Relaxed structures: I4/mmm TiAl3(001) on F-43m ZnS(100)

2 cells of TiAl3(001) on 2 of ZnS(100), with [1-10] along [001]; the film is strained by −0.5% and −0.5% in the plane and +0.2% along its normal. The learned potential PET-MAD placed the film on the substrate, for up to three pairs of terminations. DFT then relaxed up to 6 Å on each side of the interface, with the rest of the substrate held and the rest of the film rigid, and the same atoms of each slab alone.

The interface (18 Al, 14 S, 6 Ti and 14 Zn atoms), relaxed in r2SCAN+rVV10:
52
Lattice="3.7975 3.7975 0 -3.7975 3.7975 0 0 0 43.2" pbc="T T F"
Zn 1.893 1.901 6.819
S -0.215 1.901 7.019
S 0.205 5.699 7.015
Zn -0.002 0.001 8.406
Zn -0.002 3.801 8.406
S -1.901 3.815 9.758
S 1.896 3.783 9.756
Zn -1.898 1.899 11.096
Zn 1.899 1.901 11.118
S 0 1.899 12.44
S 0 5.696 12.44
Zn 0 0 13.783
Zn 0 3.797 13.783
S -1.899 3.798 15.125
S 1.899 3.797 15.125
Zn -1.899 1.899 16.468
Zn 1.899 1.899 16.468
S 0 1.899 17.81
S 0 5.696 17.81
Zn 0 3.798 19.141
Zn 0 0 19.161
S -1.885 3.796 20.489
S 1.884 3.796 20.489
Zn 1.898 1.898 21.839
Zn 1.897 5.695 21.84
S -0.001 1.701 23.179
S -0.002 5.89 23.179
Zn -0.002 3.795 23.973
Ti -0.003 1.896 25.754
Ti -0.003 5.693 25.754
Al -1.895 3.794 25.903
Al 1.89 3.795 25.904
Al 3.795 3.794 27.938
Al 1.896 1.895 27.951
Al -0.003 3.794 27.966
Al 1.895 5.693 27.951
Al -0.003 1.894 30.068
Ti -1.901 3.794 30.076
Ti 1.895 3.794 30.076
Al -0.003 5.694 30.068
Al 1.896 1.896 32.199
Al -0.004 3.794 32.199
Al 3.793 3.794 32.199
Al 1.896 5.693 32.199
Ti -0.001 1.894 34.348
Al -1.901 3.794 34.292
Al 1.897 3.794 34.292
Ti -0.001 5.692 34.348
Al 1.894 1.897 36.396
Al -0.002 3.795 36.396
Al 3.795 3.795 36.396
Al 1.894 5.695 36.396

The strained slab of I4/mmm TiAl3(001) alone (18 Al and 6 Ti atoms), relaxed in r2SCAN+rVV10:
24
Lattice="3.7975 3.7975 0 -3.7975 3.7975 0 0 0 24" pbc="T T F"
Al -1.903 3.785 6.677
Al 1.897 3.8 6.677
Ti 0.006 1.895 6.759
Ti -0.013 5.689 6.759
Al -0.003 3.792 8.856
Al -1.902 5.691 8.852
Al 1.896 5.691 8.852
Al -0.004 7.59 8.854
Al -0.002 1.893 10.964
Ti -1.902 3.791 11.021
Ti 1.895 3.793 11.021
Al -0.004 5.691 10.963
Al -0.005 3.792 13.134
Al -1.902 5.692 13.134
Al 1.896 5.692 13.134
Al -0.004 7.589 13.134
Al -1.901 3.792 15.227
Al 1.896 3.792 15.227
Ti -0.001 1.893 15.283
Ti -0.001 5.69 15.283
Al 1.894 1.896 17.331
Al -0.003 3.793 17.331
Al 1.894 5.693 17.331
Al -0.003 7.591 17.331

The interface (18 Al, 14 S, 6 Ti and 14 Zn atoms), relaxed in r2SCAN+rVV10:
52
Lattice="3.7975 3.7975 0 -3.7975 3.7975 0 0 0 44.8" pbc="T T F"
S -0.004 1.899 7.054
Zn -0.004 0.452 8.663
Zn -0.002 3.349 8.662
S -1.901 3.801 9.925
S 1.893 3.801 9.927
Zn -1.876 5.699 11.279
Zn 1.87 5.699 11.281
S -0.003 1.899 12.607
S -0.003 5.697 12.636
Zn 0 0 13.962
Zn 0 3.797 13.962
S -1.899 3.798 15.304
S 1.899 3.797 15.304
Zn -1.899 1.899 16.647
Zn 1.899 1.899 16.647
S 0 1.899 17.99
S 0 5.696 17.99
Zn 0 0 19.332
Zn 0 3.797 19.332
S -1.899 3.792 20.648
S 1.899 3.835 20.699
Zn -1.9 5.67 21.967
Zn -1.901 1.964 22.065
S 0.055 1.953 23.366
S -0.059 5.752 23.366
Zn 0.52 3.906 24.738
Zn 3.271 3.907 24.739
S -1.903 3 25.637
Ti -1.906 4.792 27.135
Ti 1.893 4.812 27.069
Al 0.028 2.925 27.236
Al -0.04 6.721 27.236
Al -0.019 1.001 29.296
Al -1.905 2.906 29.312
Al 1.892 2.896 29.308
Al 0.006 4.798 29.296
Ti 0.003 2.896 31.413
Al -1.905 4.787 31.419
Al 1.892 4.803 31.423
Ti -0.016 6.694 31.413
Al -0.006 1 33.54
Al -1.907 2.897 33.54
Al 1.891 2.897 33.54
Al -0.006 4.797 33.54
Al -0.006 2.898 35.633
Al -0.006 6.695 35.633
Ti -1.903 4.796 35.689
Ti 1.894 4.795 35.689
Al -0.008 1.001 37.737
Al -1.905 2.899 37.737
Al 1.893 2.899 37.737
Al -0.008 4.798 37.737

The interface (18 Al, 14 S, 6 Ti and 14 Zn atoms), relaxed in r2SCAN+rVV10:
52
Lattice="3.7975 3.7975 0 -3.7975 3.7975 0 0 0 44.8" pbc="T T F"
S -0.004 1.899 7.039
Zn -0.004 0.452 8.648
Zn -0.002 3.349 8.646
S -1.901 3.801 9.91
S 1.893 3.801 9.911
Zn -1.876 5.699 11.264
Zn 1.87 5.699 11.265
S -0.003 1.899 12.592
S -0.003 5.697 12.62
Zn 0 0 13.947
Zn 0 3.797 13.947
S -1.899 3.798 15.289
S 1.899 3.797 15.289
Zn -1.899 1.899 16.632
Zn 1.899 1.899 16.632
S 0 1.899 17.975
S 0 5.696 17.975
Zn 0 0 19.317
Zn 0 3.797 19.317
S -1.898 3.813 20.633
S 1.899 3.791 20.685
Zn -1.897 1.951 21.977
Zn -1.897 5.652 22.031
S -0.029 1.887 23.357
S 0.031 5.69 23.356
Zn 0.54 3.77 24.667
Zn 3.262 3.771 24.68
S -1.885 4.084 25.642
Al 1.92 2.41 26.973
Al -0.008 0.439 27.189
Al -1.876 2.32 27.228
Al 0.05 4.237 27.185
Ti 0.053 2.344 29.103
Ti -0.007 6.138 29.104
Al -1.877 4.225 29.234
Al 1.922 4.251 29.324
Al 0.038 0.451 31.3
Al 1.922 2.34 31.294
Al -1.876 2.354 31.309
Al 0.008 4.249 31.3
Ti -1.875 4.247 33.409
Ti 1.922 4.247 33.409
Al 0.022 2.349 33.471
Al 0.022 6.147 33.471
Al 0.022 0.451 35.613
Al -1.877 2.349 35.612
Al 1.92 2.349 35.612
Al 0.022 4.248 35.613
Ti 0.02 2.346 37.665
Ti 0.02 6.144 37.665
Al -1.878 4.245 37.766
Al 1.92 4.245 37.766

The strained slab of I4/mmm TiAl3(001) alone (18 Al and 6 Ti atoms), relaxed in r2SCAN+rVV10:
24
Lattice="3.7975 3.7975 0 -3.7975 3.7975 0 0 0 24" pbc="T T F"
Al 0.025 0.472 6.704
Al -1.874 2.37 6.704
Al 1.923 2.37 6.704
Al 0.025 4.269 6.704
Ti 0.024 2.37 8.694
Ti 0.024 6.168 8.694
Al -1.874 4.269 8.81
Al 1.923 4.269 8.81
Al 0.024 0.472 10.857
Al -1.874 2.37 10.857
Al 1.923 2.37 10.857
Al 0.025 4.269 10.857
Al 0.024 2.371 13.031
Ti -1.874 4.269 12.968
Ti 1.923 4.269 12.968
Al 0.024 6.168 13.031
Al 0.023 0.472 15.173
Al -1.876 2.371 15.172
Al 1.922 2.371 15.172
Al 0.023 4.27 15.173
Ti 0.022 2.368 17.225
Ti 0.022 6.165 17.225
Al -1.876 4.267 17.325
Al 1.921 4.267 17.325
